Relaxed structures from a DFT study of gaseous Si(OH)2(OEt)2; name: diethoxydihydroxysilane

They can include metastable forms and fragments. An ion may have rearranged or come apart. Learned potentials proposed many of the starting structures.

The neutral form of Si(OH)2(OEt)2 (4 C, 12 H, 4 O and 1 Si atoms, singlet), relaxed in ωB97X-D3(BJ):
21
pbc="F F F"
Si 1.01 0.75 0.452
O 0.299 0.342 1.871
H 0.831 0.472 2.662
O 1.95 2.05 0.789
H 2.645 2.245 0.153
C -2.51 0.707 0.008
C -1.399 1.697 -0.296
O -0.187 1.016 -0.617
H -2.254 0.105 0.894
H -3.455 1.237 0.206
H -2.663 0.029 -0.846
H -1.659 2.321 -1.166
H -1.242 2.375 0.561
C 0.618 -2.421 -0.207
C 1.505 -1.472 -0.997
O 1.977 -0.383 -0.204
H -0.3 -1.915 0.131
H 1.147 -2.804 0.679
H 0.325 -3.277 -0.836
H 2.4 -1.998 -1.365
H 0.961 -1.077 -1.871

The cation of Si(OH)2(OEt)2 (4 C, 12 H, 4 O and 1 Si atoms, charge +1, doublet), relaxed in ωB97X-D3(BJ):
21
pbc="F F F"
Si -0.863 0.092 -1.149
O -1.394 1.521 -1.651
H -1.376 1.812 -2.569
O -1.827 -1.175 -1.272
H -2.781 -1.133 -1.394
C 1.501 -2.096 -0.128
C 1.323 -1.52 -1.518
O 0.661 -0.226 -1.465
H 0.528 -2.301 0.347
H 2.08 -1.412 0.51
H 2.048 -3.049 -0.192
H 0.726 -2.185 -2.159
H 2.288 -1.329 -2.006
C -0.167 1.624 2.606
C -0.517 1.649 1.144
O -0.761 0.416 0.595
H -0.954 1.126 3.191
H 0.782 1.087 2.761
H -0.05 2.654 2.973
H -1.443 2.249 0.899
H 0.196 2.198 0.477
